Relaxed structures: amorphous SiO2/HfO2 with an oxide layer of 50% Ba and 50% Ti

Each slab has the added oxide between SiO2 below and HfO2 above. Learned potentials melted, quenched and relaxed it. DFT then relaxed only its middle, for up to 12 steps.

A slab (Ba4Hf24O108Si24Ti4), relaxed in r2SCAN:
164
Lattice="10.5 0 0 0 10.5 0 0 0 29" pbc="T T F"
O 6.974 1.133 5.023
O 1.548 0.157 5.247
O 4.211 0.313 5.204
O 9.504 0.503 5.213
O 8.792 3.213 5.213
Si 8.408 1.641 5.612
O 10.424 8.464 5.741
Si 5.689 0.572 5.874
Si 2.854 0.858 5.919
O 9.564 5.928 5.861
Si 0.152 10.073 5.907
O 3.076 2.492 5.994
O 7.142 5.053 6.14
Si 8.686 4.574 6.158
O 6.045 9.573 6.368
Si 9.586 7.378 6.638
O 8.088 7.968 6.737
O 4.683 4.481 6.757
O 5.433 1.809 6.91
Si 4.251 2.934 7.056
O 8.391 1.663 7.246
Si 5.97 5.375 7.204
O 5.741 6.997 7.283
Si 6.633 8.383 7.281
O 2.651 0.529 7.53
O 0.215 10.229 7.542
O 0.504 2.255 7.585
O 9.149 4.119 7.652
Si 9.465 2.589 8.048
Si 1.196 0.878 8.164
O 10.138 7.206 8.172
O 3.826 2.789 8.596
O 6.43 4.784 8.639
O 6.766 9.087 8.723
O 1.242 5.726 9.477
O 9.329 2.104 9.573
Si 0.178 6.963 9.608
O 4.543 10.242 9.571
O 1.687 0.623 9.711
O 6.841 0.976 9.93
Si 6.124 9.995 9.877
O 0.955 8.292 10.095
Si 3.992 3.042 10.213
Si 3.178 0.209 10.343
Si 6.474 4.801 10.305
Si 8.305 1.331 10.562
O 5.484 3.476 10.61
O 8.087 4.505 10.638
O 9.588 6.592 10.76
O 2.892 4.122 10.858
Si 1.722 5.24 10.939
O 3.588 1.656 11.022
O 8.84 10.35 10.997
O 5.95 5.968 11.216
O 6.503 9.17 11.253
O 2.953 9.415 11.316
Si 9.271 5.174 11.522
Si 1.809 8.259 11.464
O 0.35 4.53 11.587
O 2.216 6.653 11.677
O 8.296 2.245 11.902
Si 7.845 9.59 12.084
O 0.987 8.801 12.721
O 8.845 8.585 12.892
O 8.782 5.25 13.087
O 7.315 0.123 13.197
Si 10.186 9.31 13.535
O 10.017 0.436 13.591
Ti 8.358 1.601 13.59
Ba 1.711 2.454 13.633
Ba 5.364 6.11 13.722
O 3.756 0.897 14.329
O 9.604 3.054 14.377
O 0.521 5.285 14.361
Si 9.51 4.687 14.467
O 6.97 2.267 14.563
O 4.363 3.635 14.581
O 2.937 6.532 14.627
Ti 5.076 2.003 14.772
O 0.099 8.809 15.014
Si 1.772 5.71 15.343
O 5.543 8.458 15.393
Ba 2.962 9.033 15.656
O 2.242 4.186 15.838
O 8.757 5.091 15.863
O 8.069 10.32 16.078
O 8.309 7.817 16.362
Ti 6.758 8.96 16.52
O 4.891 2.169 16.584
Ti 3.91 3.909 16.603
O 1.202 6.527 16.605
O 5.092 5.257 16.732
Hf 9.709 9.362 16.663
Ba 8.434 2.315 16.918
O 0.506 0.342 17.034
Hf 8.485 6.205 17.564
O 5.98 10.021 17.87
O 6.619 7.563 18.143
O 3.166 0.029 18.213
O 3.185 2.648 18.244
O 0.086 2.75 18.239
O 3.087 5.215 18.215
O 10.335 8.058 18.174
O 3.238 7.764 18.293
Hf 1.486 1.292 18.508
O 7.282 4.96 18.479
Hf 4.855 6.416 18.493
Hf 4.892 1.192 18.595
O 6.607 2.198 18.585
Hf 1.409 6.505 18.613
O 9.999 5.502 18.679
O 8.519 10.019 19.046
Hf 6.683 9.038 19.699
Hf 3.185 9.168 19.803
O 1.202 10.315 19.837
Hf 6.639 3.668 19.856
Hf 10.343 3.838 19.853
Hf 3.172 3.925 19.881
O 4.976 5.017 19.9
Hf 10.025 9.057 19.901
O 1.498 5.084 20.125
O 4.962 10.29 20.113
O 4.956 7.762 20.22
O 1.51 2.525 20.331
O 4.808 2.514 20.322
O 8.518 3.005 20.331
O 1.46 7.805 20.277
O 8.377 7.838 20.369
O 3.183 3.744 21.979
O 6.694 3.742 21.982
O 10.191 3.744 21.982
O 3.187 8.992 21.974
O 6.695 8.992 21.976
O 10.19 8.992 21.975
O 3.185 1.215 22.174
O 6.691 1.214 22.172
O 10.188 1.216 22.177
O 3.189 6.464 22.175
O 6.687 6.462 22.171
O 10.187 6.463 22.175
Hf 1.437 2.331 22.466
Hf 4.938 2.329 22.458
Hf 8.44 2.333 22.464
Hf 1.437 7.578 22.457
Hf 4.939 7.579 22.459
Hf 8.438 7.58 22.457
Hf 3.186 4.992 23.566
Hf 6.688 4.995 23.565
Hf 10.187 4.993 23.568
Hf 3.187 10.24 23.561
Hf 6.69 10.243 23.561
Hf 10.188 10.24 23.562
O 1.439 3.696 23.942
O 4.935 3.697 23.93
O 8.443 3.698 23.941
O 1.44 8.943 23.931
O 4.939 8.947 23.93
O 8.441 8.947 23.932
O 1.437 0.886 23.992
O 4.939 0.888 23.984
O 8.437 0.89 23.991
O 1.436 6.14 23.989
O 4.939 6.14 23.992
O 8.434 6.141 23.989

A slab (Ba4Hf24O108Si24Ti4), relaxed in r2SCAN:
164
Lattice="10.5 0 0 0 10.5 0 0 0 29" pbc="T T F"
O 3.003 5.303 5.062
O 2.218 7.992 5.096
O 0.328 6.162 5.296
O 0.389 10.054 5.333
O 3.007 0.001 5.625
O 3.948 2.685 5.616
Si 1.937 6.441 5.601
O 8.006 0.011 5.754
O 5.602 4.932 5.843
O 9.13 8.247 5.822
Si 4.059 4.326 5.909
Si 1.809 9.397 5.858
O 8.254 5.712 6.06
Si 9.46 9.825 6.117
Si 9.542 6.713 6.174
Si 3.913 1.186 6.335
O 5.473 0.71 6.491
Si 6.841 5.403 6.84
Si 6.946 0.243 6.997
O 2.064 6.485 7.226
O 3.537 4.511 7.389
O 1.465 8.93 7.421
O 9.767 10.467 7.607
O 6.519 6.773 7.663
O 10.076 6.903 7.7
O 3.166 1.264 7.78
O 7.665 1.368 7.948
O 7.048 4.171 7.895
O 6.835 9.361 7.867
Si 1.074 7.456 8.061
Si 9.141 1.09 8.623
Si 6.793 7.977 8.722
O 10.055 2.446 8.858
O 1.886 3.163 8.971
Si 4.015 4.514 8.97
Si 3.012 2.022 9.169
O 4.31 2.962 9.354
Si 6.805 4.273 9.509
O 5.431 5.136 9.505
O 8.092 7.751 9.647
O 0.236 4.944 9.672
O 1.215 7.439 9.661
O 5.521 8.066 9.704
Si 0.514 3.357 9.754
O 3.06 5.361 9.972
O 8.961 0.358 10.069
O 6.785 2.878 10.321
O 7.916 5.182 10.278
O 2.615 1.231 10.472
Si 0.674 6.192 10.571
Si 8.29 6.651 10.815
O 3.984 9.919 10.789
Si 4.832 8.609 11.06
O 0.436 3.004 11.317
O 9.829 6.713 11.29
Si 3.283 5.901 11.513
O 3.875 7.4 11.582
Si 8.827 0.317 11.675
Si 3.518 0.725 11.821
Si 6.387 2.284 11.802
O 1.67 6.073 11.849
O 4.917 1.631 11.91
O 7.595 1.229 12.172
O 7.506 6.954 12.194
O 5.959 8.994 12.159
O 10.288 0.687 12.31
O 8.574 9.33 12.3
O 3.989 4.927 12.538
Si 0.722 2.051 12.622
O 2.286 1.634 12.776
Ba 1.075 8.714 12.839
O 6.579 3.458 12.893
Si 7.29 8.443 12.865
O 3.517 10.139 13.131
Ti 5.287 4.465 13.843
O 0.192 2.743 13.946
Ba 8.928 4.767 13.997
O 10.292 7.096 14.16
O 6.365 5.755 14.476
O 7.177 8.474 14.456
O 3.08 7.795 14.7
Ti 3.518 9.616 14.861
O 4.618 3.545 15.112
O 1.933 10.324 15.39
Ba 2.372 2.539 15.532
Ti 9.91 7.614 15.775
O 4.847 10.335 15.781
Ba 8.239 0.95 15.919
Hf 6.509 7.169 15.948
O 9.896 9.4 15.919
O 8.398 3.66 16.23
O 8.427 6.552 16.168
O 1.917 5.184 16.283
Ti 2.795 6.861 16.279
O 4.624 6.279 16.372
O 1.002 7.634 16.734
Hf 1.179 9.738 17.213
O 6.199 8.59 17.421
O 3.187 8.695 17.368
O 10.408 0.778 17.643
O 2.946 0.731 17.827
O 6.472 0.894 17.802
Hf 8.205 4.693 17.82
O 6.676 6.16 17.842
Hf 4.859 10.148 17.846
Hf 4.827 5.152 18.141
O 10.057 5.652 18.106
O 3.008 6.319 18.208
Hf 1.454 4.942 18.278
O 3.389 3.737 18.425
O 6.254 3.76 18.462
O 1.026 3.115 18.899
O 8.628 3.102 18.994
O 8.472 8.496 19.04
O 1.124 8.68 19.131
Hf 6.679 7.641 19.323
Hf 10.065 1.698 19.366
Hf 2.891 1.988 19.372
Hf 6.754 2.029 19.379
Hf 9.952 7.281 19.46
Hf 2.98 7.857 19.458
O 4.782 8.843 19.526
O 4.789 1.179 19.787
O 4.93 6.183 19.85
O 8.241 6.134 19.926
O 1.315 6.164 19.946
O 1.34 0.846 20.007
O 8.305 0.807 19.961
O 3.059 7.355 21.539
O 6.562 7.358 21.538
O 10.065 7.355 21.536
O 3.058 2.107 21.555
O 6.555 2.108 21.552
O 10.056 2.109 21.553
O 3.062 4.825 21.738
O 6.56 4.828 21.731
O 10.06 4.827 21.736
O 3.06 10.08 21.743
O 6.559 10.082 21.747
O 10.062 10.082 21.741
Hf 1.31 0.696 22.035
Hf 4.809 0.697 22.039
Hf 8.311 0.697 22.036
Hf 1.312 5.942 22.019
Hf 4.811 5.944 22.018
Hf 8.311 5.946 22.017
Hf 3.061 3.36 23.137
Hf 6.56 3.363 23.132
Hf 10.058 3.361 23.135
Hf 3.06 8.604 23.127
Hf 6.561 8.606 23.128
Hf 10.062 8.604 23.124
O 1.306 2.062 23.509
O 4.811 2.065 23.512
O 8.308 2.067 23.508
O 1.31 7.306 23.495
O 4.814 7.312 23.49
O 8.313 7.313 23.49
O 1.31 4.505 23.552
O 4.812 4.509 23.553
O 8.307 4.511 23.551
O 1.31 9.749 23.556
O 4.807 9.752 23.562
O 8.313 9.753 23.557

A slab (Ba4Hf24O108Si24Ti4), relaxed in r2SCAN:
164
Lattice="10.5 0 0 0 10.5 0 0 0 29" pbc="T T F"
O 2.867 2.865 5.232
O 5.545 3.432 5.199
O 0.218 3.483 5.194
O 0.972 0.906 5.331
O 7.656 1.917 5.268
O 0.403 8.743 5.388
O 8.999 10.304 5.387
O 10.279 6.094 5.505
O 8.203 4.44 5.604
Si 1.363 2.436 5.721
Si 7.058 3.302 5.816
O 2.228 7.192 5.917
Si 0.024 10.211 5.909
Si 9.795 4.607 5.955
Si 7.805 0.562 6.133
Si 4.264 2.882 6.078
Si 0.621 7.326 6.128
O 6.435 10.212 6.128
O 4.045 9.175 6.378
O 4.459 1.349 6.607
Si 3.308 7.849 6.926
Si 5.028 10.358 6.911
O 4.31 6.599 7.216
O 1.403 2.57 7.343
O 4.238 3.925 7.336
O 6.815 3.069 7.387
O 0.079 10.281 7.546
O 10.083 4.404 7.566
O 8.265 0.832 7.678
O 2.075 5.135 7.748
O 0.199 7.421 7.712
Si 3.682 5.298 7.969
Si 1.043 3.939 8.142
O 2.537 8.238 8.315
O 5.268 10.115 8.49
Si 9.358 0.05 8.599
Si 6.391 3.233 8.894
Si 1.135 7.816 9.005
O 6.476 4.807 9.235
O 8.806 9.178 9.277
O 4.967 2.603 9.385
O 3.926 5.595 9.547
O 1.215 3.546 9.678
O 9.83 1.045 9.809
O 7.47 2.475 9.828
O 1.233 6.463 9.924
O 7.807 6.863 9.959
Si 5.16 9.661 10.034
O 0.871 8.982 10.102
O 4.397 8.238 10.193
Si 6.993 5.6 10.546
Si 7.964 8.43 10.465
O 6.638 9.366 10.566
Si 4.316 6.702 10.684
O 4.498 0.427 10.834
Si 4.599 2.043 10.855
Si 1.66 3.319 11.199
O 5.714 6.215 11.349
Si 9.946 1.19 11.427
O 3.201 2.752 11.372
Si 7.413 2.816 11.406
O 7.701 4.449 11.516
Si 1.568 6.356 11.51
O 0.629 2.256 11.839
O 3.151 6.633 11.805
Si 0.948 9.132 11.77
O 5.849 2.481 11.869
O 1.365 4.772 11.928
O 8.444 8.24 11.973
O 8.596 1.929 12.064
O 10.248 10.248 12.061
O 0.693 7.504 12.241
O 2.272 9.599 12.462
Ti 7.491 7.895 13.586
O 5.935 8.722 13.85
Ba 10.043 4.498 14.102
O 7.486 6.133 14.23
Ba 3.322 8.283 14.41
Ba 4.051 2.06 14.573
O 1.954 3.601 14.889
O 8.245 8.674 14.947
O 4.196 5.461 14.977
O 1.372 6.388 14.959
O 6.994 0.798 15.167
O 6.095 3.521 15.25
Ti 2.487 5.15 15.568
Hf 6.206 5.507 15.689
O 8.893 3.119 15.764
Hf 6.439 9.416 15.876
O 4.551 10.378 15.867
Ti 7.249 2.286 16.048
O 5.575 7.424 16.132
Ba 9.515 7.307 16.817
O 7.801 5.163 17.137
O 7.975 9.523 17.41
O 5.671 2.146 17.519
O 0.246 5.061 17.452
O 2.92 5.282 17.453
O 3.008 8.853 17.536
O 3.082 1.977 17.582
O 8.171 1.728 17.683
O 0.121 1.815 17.748
O 5.372 5.358 17.721
O 0.182 9.387 17.668
Hf 9.432 3.586 17.802
Hf 4.118 0.149 17.901
O 5.533 9.071 17.87
Hf 4.324 7.264 17.98
Ti 9.487 0.232 18.206
Hf 4.168 3.651 18.153
O 7.969 7.195 19.047
Hf 1.436 5.435 19.12
Hf 6.948 5.476 19.101
Hf 1.532 8.857 19.122
Hf 1.569 1.921 19.174
Hf 6.854 1.912 19.246
Hf 7.038 8.954 19.22
O 2.653 0.142 19.322
O 8.019 3.729 19.297
O 2.759 7.08 19.266
O 2.71 3.695 19.477
O 8.115 0.185 19.619
O 5.434 0.367 19.578
O 0.192 3.659 19.608
O 0.293 7.162 19.555
O 5.492 7.183 19.615
O 0.186 0.228 19.705
O 5.478 3.636 19.668
O 1.374 1.944 21.295
O 6.623 1.943 21.293
O 1.375 5.445 21.296
O 6.625 5.445 21.295
O 1.375 8.944 21.294
O 6.625 8.944 21.295
O 4.096 1.942 21.489
O 9.346 1.942 21.488
O 4.096 5.44 21.49
O 9.347 5.441 21.49
O 4.097 8.939 21.49
O 9.346 8.941 21.49
Hf 5.21 0.191 21.777
Hf 10.46 0.191 21.777
Hf 5.21 3.69 21.778
Hf 10.462 3.69 21.778
Hf 5.211 7.191 21.779
Hf 10.461 7.192 21.779
Hf 2.624 1.94 22.878
Hf 7.873 1.939 22.878
Hf 2.624 5.439 22.881
Hf 7.875 5.439 22.88
Hf 2.625 8.938 22.88
Hf 7.874 8.939 22.878
O 1.329 0.193 23.252
O 3.77 0.189 23.301
O 6.578 0.195 23.251
O 9.02 0.189 23.301
O 1.328 3.693 23.252
O 3.77 3.689 23.304
O 6.579 3.693 23.25
O 9.02 3.689 23.303
O 1.328 7.195 23.254
O 3.769 7.187 23.303
O 6.578 7.194 23.254
O 9.019 7.189 23.302

A slab (Ba4Hf24O108Si24Ti4), relaxed in r2SCAN:
164
Lattice="10.5 0 0 0 10.5 0 0 0 29" pbc="T T F"
O 1.528 5.65 5.11
O 10.086 7.745 5.209
O 2.357 2.89 5.311
O 7.409 8.107 5.297
O 4.692 8.739 5.25
O 2.846 0.21 5.358
O 0.362 1.265 5.385
O 3.949 4.829 5.735
O 2.122 8.178 5.729
Si 0.961 7.053 5.791
O 8.904 10.155 5.779
Si 1.901 1.433 5.873
Si 2.369 4.428 5.864
Si 8.849 8.543 5.93
O 8.444 2.309 6.01
O 6.804 4.389 6.023
Si 3.306 9.261 5.957
Si 5.981 8.136 6.061
Si 9.491 1.085 6.23
Si 5.364 5.053 6.504
O 5.612 6.641 6.544
Si 8.04 3.655 6.834
O 9.398 4.539 7.086
O 1.598 4.3 7.32
O 0.579 6.617 7.308
O 6.166 9.104 7.369
O 1.927 1.31 7.506
O 8.875 8.168 7.504
O 3.611 9.394 7.556
O 9.86 1.13 7.818
Si 0.256 5.11 7.824
O 5.057 4.369 7.935
O 7.438 3.297 8.311
Si 4.966 9.235 8.447
Si 0.757 1.27 8.622
O 5.354 0.177 8.982
Si 6.093 3.807 9.068
Si 8.712 8.119 9.143
O 0.196 5.34 9.42
O 1.384 0.015 9.472
O 4.591 8.133 9.543
O 7.896 6.792 9.623
O 10.218 7.967 9.736
O 0.478 2.379 9.788
O 5.29 2.645 9.824
O 2.255 7.012 9.752
O 7.911 9.363 9.872
Si 0.7 6.732 10.141
Si 5.181 1.111 10.234
O 6.561 4.732 10.308
Si 3.378 7.801 10.591
Si 2.27 0.129 10.827
O 3.702 0.901 10.834
Si 7.553 5.877 10.938
O 6.482 0.823 11.186
O 2.612 9.108 11.27
Si 7.179 9.813 11.286
Si 0.327 2.187 11.421
O 3.399 4.226 11.663
O 8.846 5.277 11.683
O 5.863 8.971 11.678
O 1.312 0.932 11.848
O 0.711 6.646 11.757
O 4.053 7.114 11.874
O 9.377 1.835 11.988
O 6.646 6.592 12.064
O 0.801 3.56 12.17
Si 5.475 7.625 12.525
O 8.235 9.711 12.489
Ba 5.52 3.346 12.664
Si 2.397 3.782 12.78
Ti 10.317 5.473 12.858
Ti 8.938 0.669 13.405
O 2.892 2.548 13.651
O 1.812 5.031 13.805
Ba 1.436 8.467 13.987
O 9.947 6.534 14.118
O 5.345 7.887 14.076
O 7.148 4.823 14.245
O 10.17 0.001 14.387
O 7.625 1.45 14.428
O 4.311 4.808 14.541
Si 2.851 5.3 15.129
Ti 5.929 5.073 15.418
O 2.949 6.877 15.409
Ba 7.989 7.938 15.667
O 3.166 9.484 15.663
Ti 4.435 8.259 15.902
Ba 2.583 1.657 16.009
Hf 7.574 2.154 16.27
O 2.397 4.343 16.322
O 5.946 6.58 16.34
O 5.904 9.333 16.328
O 6.143 3.499 16.538
O 9.009 3.331 16.627
O 7.371 0.876 17.782
O 1.214 0.515 17.946
O 4.129 8.222 17.898
O 4.062 2.993 18.094
O 0.722 3.064 18.148
O 0.7 5.576 18.142
O 4.197 0.254 18.221
O 7.633 5.231 18.242
O 4.126 5.51 18.236
O 0.768 8.327 18.246
Hf 9.579 4.336 18.277
O 7.73 8.285 18.274
Hf 2.393 4.256 18.445
Hf 5.949 9.486 18.356
Hf 5.718 4.289 18.457
Hf 2.409 9.482 18.481
Hf 0.721 1.576 19.56
Hf 4.175 1.658 19.647
O 9.15 2.96 19.628
Hf 7.533 6.817 19.592
Hf 0.819 6.943 19.616
Hf 7.786 1.474 19.736
O 6.069 2.784 19.682
Hf 4.158 6.949 19.666
O 2.431 2.788 19.939
O 5.82 8.073 19.853
O 9.432 6.001 20.009
O 2.551 8.118 20.012
O 2.414 0.27 20.149
O 6.048 0.26 20.093
O 9.465 0.399 20.124
O 2.397 5.577 20.104
O 5.887 5.566 20.123
O 0.684 1.51 21.787
O 4.185 1.508 21.789
O 7.687 1.511 21.788
O 0.687 6.758 21.787
O 4.186 6.759 21.784
O 7.685 6.761 21.786
O 0.69 4.232 21.983
O 4.188 4.232 21.984
O 7.688 4.234 21.982
O 0.692 9.483 21.985
O 4.188 9.482 21.985
O 7.688 9.484 21.983
Hf 2.441 0.097 22.274
Hf 5.938 0.098 22.273
Hf 9.44 0.097 22.271
Hf 2.439 5.347 22.271
Hf 5.938 5.347 22.27
Hf 9.439 5.347 22.269
Hf 0.689 2.76 23.372
Hf 4.188 2.762 23.373
Hf 7.689 2.762 23.372
Hf 0.689 8.01 23.371
Hf 4.188 8.009 23.371
Hf 7.687 8.011 23.371
O 2.436 1.469 23.744
O 5.938 1.469 23.744
O 9.439 1.465 23.744
O 2.44 6.718 23.741
O 5.936 6.718 23.741
O 9.437 6.715 23.741
O 2.439 3.91 23.801
O 5.939 3.909 23.798
O 9.438 3.906 23.794
O 2.439 9.159 23.803
O 5.938 9.158 23.799
O 9.439 9.155 23.794

A slab (Ba4Hf24O108Si24Ti4), relaxed in r2SCAN:
164
Lattice="10.5 0 0 0 10.5 0 0 0 29" pbc="T T F"
O 2.196 9.582 5.034
O 3.457 1.497 5.173
O 4.907 9.695 5.192
O 2.229 6.995 5.319
O 3.56 4.339 5.416
O 10.252 8.343 5.549
Si 3.481 10.419 5.604
Si 1.383 8.343 5.752
O 7.583 8.795 5.804
Si 3.714 2.834 6.103
Si 2.72 5.62 6.082
O 10.402 2.577 6.314
Si 6.082 9.27 6.269
O 9.355 0.16 6.389
O 1.267 4.969 6.403
Si 9.071 9.065 6.46
O 5.261 2.635 6.623
O 6.335 0.138 7.084
Si 0.986 3.529 7.077
O 5.471 8.047 7.132
Si 9.438 1.567 7.17
O 2.467 2.821 7.2
O 3.37 10.364 7.244
O 7.912 2.169 7.322
O 3.667 6.087 7.329
Si 6.341 1.71 7.439
O 1.453 8.596 7.358
O 9.073 8.654 8.048
Si 4.519 7.212 8.141
Si 2.511 9.425 8.262
O 0.241 3.894 8.451
O 10.253 1.353 8.563
O 9.43 6.233 8.789
O 3.45 8.221 8.852
O 5.868 1.788 8.969
O 5.216 6.362 9.333
Si 8.906 7.663 9.307
O 1.883 10.452 9.333
Si 10.337 5.078 9.581
O 7.314 7.791 9.646
Si 0.65 0.893 9.82
Ba 3.236 3.913 9.942
O 1.234 5.483 10.235
Si 6.559 1.68 10.434
Si 6.285 6.892 10.488
O 7.836 0.708 10.609
O 1.084 2.253 10.642
O 9.272 4.395 10.647
O 9.722 7.966 10.629
O 6.928 3.195 10.746
O 10.282 0.01 10.839
O 7.035 5.672 11.16
O 5.413 1.049 11.336
Si 7.861 4.314 11.466
O 5.425 7.684 11.592
Si 9.021 0.583 11.712
O 9.441 2.06 12.201
Si 0.462 2.679 12.189
O 3.32 3.317 12.284
Ti 10.143 8.578 12.31
O 1.31 8.674 12.458
O 0.54 4.106 12.846
Si 5.299 0.666 12.91
Ba 2.014 6.256 12.912
O 8.916 10.013 12.897
O 7.798 4.023 13.046
O 3.702 0.708 13.075
O 1.33 1.682 13.159
Si 2.91 2.114 13.244
Si 5.569 8.086 13.184
O 5.932 9.704 13.23
O 9.846 7.124 13.429
O 6.099 1.752 13.809
O 6.701 7.238 13.921
O 4.12 7.921 13.897
Ti 6.956 3.287 14.529
O 3.16 2.521 14.806
Si 9.69 6.765 15.003
O 8.802 5.412 15.249
O 5.947 4.694 15.357
Ba 0.098 3.458 15.507
O 8.091 2.485 15.578
O 0.721 6.616 15.561
Ba 7.588 10.17 15.672
O 4.168 10.445 15.672
Hf 7.041 6.434 15.828
O 8.752 7.804 15.823
Hf 4.066 8.417 15.896
Si 3.602 1.429 15.998
O 3.376 6.389 16.07
O 5.864 8.094 16.287
Ti 3.91 4.635 16.391
O 4.84 2.348 16.55
O 2.285 1.298 16.89
O 2.347 4.138 17.013
Hf 1.445 6.998 17.47
O 3.09 8.419 17.723
O 4.833 4.688 17.935
O 7.376 6.371 17.874
O 10.233 0.875 18.022
O 10.337 6.02 18.123
O 0.149 8.46 18.123
O 7.823 8.966 18.06
O 10.388 3.366 18.257
O 7.27 3.651 18.337
Hf 5.543 2.613 18.404
O 6.784 1.022 18.535
Hf 1.635 2.193 18.558
Ti 8.907 7.497 18.551
Hf 8.756 2.115 18.757
O 3.608 2.632 19.001
O 2.487 6.23 19.083
Hf 6.83 5.28 19.618
Hf 3.647 7.959 19.643
Hf 0.155 10.026 19.629
Hf 3.606 4.622 19.732
Hf 10.335 4.795 19.747
Hf 7.215 9.881 19.712
O 1.549 0.869 19.924
O 5.008 6.28 19.917
O 8.675 6.114 19.971
O 8.833 0.672 20.099
O 1.687 3.824 20.133
O 5.385 8.965 20.078
O 5.487 3.681 20.236
O 8.911 8.641 20.19
O 1.864 8.657 20.233
O 8.913 3.471 20.275
O 0.087 4.778 21.872
O 3.586 4.776 21.874
O 7.089 4.778 21.873
O 0.087 10.026 21.855
O 3.584 10.025 21.854
O 7.086 10.025 21.856
O 0.089 2.255 22.063
O 3.591 2.252 22.063
O 7.09 2.254 22.064
O 0.087 7.499 22.055
O 3.589 7.5 22.057
O 7.088 7.499 22.056
Hf 1.838 8.617 22.339
Hf 5.339 8.617 22.339
Hf 8.839 8.615 22.339
Hf 1.84 3.369 22.359
Hf 5.339 3.368 22.36
Hf 8.839 3.37 22.359
Hf 0.089 0.78 23.442
Hf 3.589 0.778 23.442
Hf 7.09 0.78 23.443
Hf 0.088 6.036 23.452
Hf 3.588 6.037 23.453
Hf 7.088 6.036 23.453
O 1.836 4.744 23.828
O 5.338 4.745 23.827
O 8.837 4.744 23.828
O 1.839 9.991 23.807
O 5.337 9.991 23.806
O 8.841 9.989 23.807
O 1.84 1.93 23.878
O 5.341 1.929 23.881
O 8.839 1.929 23.881
O 1.837 7.186 23.872
O 5.338 7.186 23.874
O 8.838 7.185 23.874

A slab (Ba4Hf24O108Si24Ti4), relaxed in r2SCAN:
164
Lattice="10.5 0 0 0 10.5 0 0 0 29" pbc="T T F"
O 2.8 1.732 5.029
O 3.78 4.45 5.122
O 2.109 9.531 5.262
O 5.702 6.305 5.377
O 2.849 6.98 5.454
Si 3.501 2.99 5.811
Si 4.111 5.93 5.773
O 8.087 7.658 5.848
Si 2.239 0.499 5.96
Si 1.842 8.138 6.103
Si 7.133 6.383 6.25
O 0.204 7.961 6.16
O 4.866 2.257 6.302
O 8.111 5.045 6.25
O 0.777 1.049 6.387
O 9.102 10.183 6.365
Si 9.228 8.556 6.617
O 8.94 2.442 6.675
Si 9.775 1.052 6.974
O 2.535 3.349 7.076
O 3.264 0.193 7.241
Si 8.142 3.76 7.275
O 4.159 5.885 7.397
O 6.579 3.515 7.553
O 2.259 8.384 7.672
Si 5.511 2.351 7.776
O 6.653 6.576 7.792
O 4.837 8.443 7.806
Si 3.508 9.333 8.135
Si 5.133 6.892 8.24
O 8.918 8.432 8.208
O 6.283 1.079 8.422
O 9.939 0.973 8.594
Si 2.794 3.078 8.645
O 4.367 2.756 8.845
O 8.663 4.085 8.786
O 1.81 1.982 9.292
O 0.423 9.197 9.47
O 2.645 4.407 9.584
Si 9.295 9.02 9.661
O 3.067 9.459 9.734
O 5.032 6.477 9.804
O 2.178 7.045 9.754
Si 7.002 0.844 9.871
Si 0.284 1.599 9.877
O 8.096 10.129 9.951
Si 1.728 8.558 10.188
Si 8.443 3.624 10.321
O 10.025 2.911 10.357
O 6.957 4.602 10.403
O 7.669 2.172 10.463
Si 2.026 5.614 10.455
O 0.467 5.325 10.682
O 5.717 0.602 10.853
Si 6.049 5.783 10.877
O 9.271 8.074 10.993
O 0.545 0.754 11.216
O 6.831 7.058 11.562
O 8.86 4.319 11.826
O 1.279 8.331 11.769
O 2.652 5.632 11.963
Ba 2.688 2.244 12.117
Si 10.411 4.815 12.128
O 5.244 5.202 12.212
Si 10.269 7.871 12.278
Si 5.86 0.473 12.465
O 6.683 9.58 12.596
O 10.15 6.319 12.848
Si 6.416 8.028 12.794
O 0.67 3.721 12.986
O 6.764 1.574 13.248
Ti 3.954 6.092 13.163
O 4.85 7.73 13.201
O 4.483 0.629 13.261
Ba 9.432 1.149 13.27
O 9.779 8.783 13.523
Ba 7.46 5.04 13.77
O 7.315 7.611 14.068
O 4.057 3.049 14.194
Ti 5.392 1.844 14.741
O 3.951 5.609 14.859
Ti 8.896 8.065 15.143
O 6.924 3.082 15.21
O 9.391 4.497 15.725
O 10.373 7.048 15.711
O 5.471 0.408 15.836
Hf 3.258 3.782 15.899
O 8.641 9.643 15.883
O 2.059 2.177 16.044
O 9.264 1.768 16.145
Ba 5.363 8.215 16.206
O 1.602 5.218 16.292
Si 10.496 5.532 16.276
O 7.859 7.006 16.385
Ti 8.109 3.177 16.48
O 4.791 2.661 16.594
Hf 8.653 0.408 17.437
Hf 1.755 1.228 17.708
O 3.487 10.186 17.709
Hf 5.152 1.085 17.839
O 7.3 1.983 17.773
O 7.466 4.496 17.775
O 3.532 4.686 17.842
O 6.784 10.031 17.865
O 0.108 10.39 17.864
O 10.31 5.598 17.957
O 3.631 7.454 18.147
Hf 2.143 6.137 18.195
Hf 8.068 6.399 18.249
O 0.766 2.726 18.454
O 3.316 1.955 18.697
O 6.45 7.328 18.852
O 8.966 8.076 18.934
O 1.449 7.813 19.269
Hf 3.331 9.059 19.355
O 5.495 2.347 19.53
Hf 7.125 3.491 19.526
Hf 10.337 4.013 19.536
Hf 0.032 9.208 19.525
Hf 3.863 3.687 19.556
Hf 7.061 9.05 19.554
O 8.913 2.69 19.733
O 1.869 4.98 19.899
O 5.174 9.965 19.897
O 1.788 10.339 19.947
O 8.733 10.334 19.933
O 5.406 4.87 20.02
O 8.652 5.256 19.999
O 0.028 3.874 21.627
O 3.529 3.873 21.624
O 7.029 3.872 21.626
O 0.028 9.123 21.624
O 3.53 9.121 21.625
O 7.029 9.122 21.625
O 3.529 1.149 21.82
O 7.03 1.15 21.822
O 0.029 1.15 21.821
O 0.03 6.401 21.818
O 3.529 6.4 21.822
O 7.03 6.399 21.822
Hf 1.778 0.037 22.107
Hf 5.279 0.036 22.109
Hf 8.778 0.038 22.109
Hf 1.778 5.287 22.11
Hf 5.279 5.287 22.11
Hf 8.78 5.287 22.109
Hf 0.029 2.623 23.21
Hf 3.529 2.623 23.208
Hf 7.029 2.624 23.21
Hf 0.03 7.872 23.207
Hf 3.53 7.873 23.209
Hf 7.031 7.872 23.209
O 1.778 1.476 23.632
O 5.279 1.477 23.633
O 8.78 1.478 23.634
O 1.782 3.917 23.582
O 5.275 3.917 23.582
O 8.776 3.919 23.584
O 1.778 6.726 23.634
O 5.28 6.727 23.634
O 8.782 6.726 23.634
O 1.777 9.167 23.58
O 5.279 9.167 23.582
O 8.778 9.167 23.582
